Relaxed crystal structures

Li6Er(BO3)3 (P21/c), relaxed in r2SCAN:
{"group": "P2_1/c", "cell": {"a": 7.129, "b": 16.266, "c": 6.595, "beta": 105.24}, "sites": [["Li", "4e", 0.0458, 0.03, 0.1704], ["Li", "4e", 0.0614, 0.7051, 0.0454], ["Li", "4e", 0.1936, 0.5347, 0.0559], ["Li", "4e", 0.2159, 0.2058, 0.8656], ["Li", "4e", 0.3648, 0.0533, 0.9161], ["Li", "4e", 0.4291, 0.0038, 0.3237], ["Er", "4e", 0.4193, 0.6904, 0.8474], ["B", "4e", 0.0603, 0.6157, 0.6895], ["B", "4e", 0.2152, 0.1216, 0.5004], ["B", "4e", 0.4142, 0.6355, 0.338], ["O", "4e", 0.0365, 0.0888, 0.4142], ["O", "4e", 0.0792, 0.699, 0.73], ["O", "4e", 0.1077, 0.0792, 0.924], ["O", "4e", 0.2242, 0.5687, 0.7713], ["O", "4e", 0.2419, 0.2036, 0.5587], ["O", "4e", 0.3538, 0.6858, 0.1644], ["O", "4e", 0.3827, 0.0747, 0.5407], ["O", "4e", 0.4098, 0.5525, 0.3236], ["O", "4e", 0.4898, 0.6741, 0.5294]]}

TlNbB2O6 (Pna21), relaxed in r2SCAN:
{"group": "Pna2_1", "cell": {"a": 7.796, "b": 7.427, "c": 9.462}, "sites": [["Tl", "4a", -0.0071, 0.236, 0], ["Nb", "4a", 0.1622, 0.2613, 0.3869], ["B", "4a", 0.2128, 0.9212, 0.1742], ["B", "4a", 0.2361, 0.0925, 0.6769], ["O", "4a", 0.0633, 0.692, 0.8874], ["O", "4a", 0.1479, 0.0607, 0.2508], ["O", "4a", 0.1551, 0.0896, 0.5504], ["O", "4a", 0.2149, 0.7534, 0.2411], ["O", "4a", 0.2278, 0.4374, 0.2447], ["O", "4a", 0.2321, 0.4423, 0.5394]]}

ErIn(BO3)2 (R-3), relaxed in r2SCAN:
{"group": "R-3", "cell": {"a": 4.885, "c": 15.962}, "sites": [["Er", "3a", 0, 0, 0], ["In", "3b", 0, 0, 0.5], ["B", "6c", 0, 0, 0.246], ["O", "18f", 0.0063, 0.285, 0.2476]]}

BaBiO(BO3) (Pnma), relaxed in r2SCAN:
{"group": "Pnma", "cell": {"a": 8.648, "b": 5.15, "c": 9.715}, "sites": [["Ba", "4c", 0.0069, 0.25, 0.184], ["Bi", "4c", 0.1936, 0.25, 0.562], ["B", "4c", 0.2987, 0.25, 0.9429], ["O", "4c", 0.311, 0.25, 0.0853], ["O", "4c", 0.4241, 0.25, 0.5839], ["O", "8d", 0.2066, 0.5141, 0.3771]]}

BaBiO(BO3) (Pna21), relaxed in r2SCAN:
{"group": "Pna2_1", "cell": {"a": 8.605, "b": 8.784, "c": 5.549}, "sites": [["Ba", "4a", 0.1664, 0.6291, 0.25], ["Bi", "4a", 0.0315, 0.1529, 0.2232], ["B", "4a", 0.3203, 0.9423, 0.2572], ["O", "4a", 0.2725, 0.098, 0.254], ["O", "4a", 0.9812, 0.926, 0.3603], ["O", "4a", 0.1552, 0.3711, 0.5444], ["O", "4a", 0.1509, 0.3782, 0.9771]]}

CsSi2BO6 (I41/acd), relaxed in r2SCAN:
{"group": "I4_1/acd", "origin": 2, "cell": {"a": 13.067, "c": 12.917}, "sites": [["Cs", "16f", 0.1234, 0.3734, 0.125], ["Si", "32g", 0.0912, 0.1155, 0.3367], ["B", "16f", 0.3352, 0.5852, 0.125], ["O", "32g", 0.0313, 0.1117, 0.8606], ["O", "32g", 0.1023, 0.1189, 0.2134], ["O", "32g", 0.1487, 0.0239, 0.396]]}

Li3SnB5O10 (P-1), relaxed in r2SCAN:
{"group": "P-1", "cell": {"a": 6.815, "b": 6.87, "c": 9.46, "alpha": 86.9, "beta": 90.02, "gamma": 77.02}, "sites": [["Li", "2i", 0.0032, 0.2241, 0.4545], ["Li", "2i", 0.0788, 0.6425, 0.274], ["Li", "2i", 0.2681, 0.9784, 0.7507], ["Sn", "2i", 0.2763, 0.5438, 0.8678], ["B", "2i", 0.1423, 0.2209, 0.178], ["B", "2i", 0.231, 0.9216, 0.0512], ["B", "2i", 0.3517, 0.2258, 0.599], ["B", "2i", 0.3716, 0.7145, 0.5395], ["B", "2i", 0.2955, 0.903, 0.3052], ["O", "2i", 0.1561, 0.2387, 0.6228], ["O", "2i", 0.0393, 0.415, 0.1749], ["O", "2i", 0.2317, 0.8435, -0.0764], ["O", "2i", 0.2846, 0.701, 0.6665], ["O", "2i", 0.2389, 0.7897, 0.4281], ["O", "2i", 0.2092, 0.1279, 0.0546], ["O", "2i", 0.174, 0.1089, 0.3042], ["O", "2i", 0.2444, 0.8089, 0.1771], ["O", "2i", 0.4901, 0.0993, 0.6895], ["O", "2i", 0.4234, 0.323, 0.4831]]}
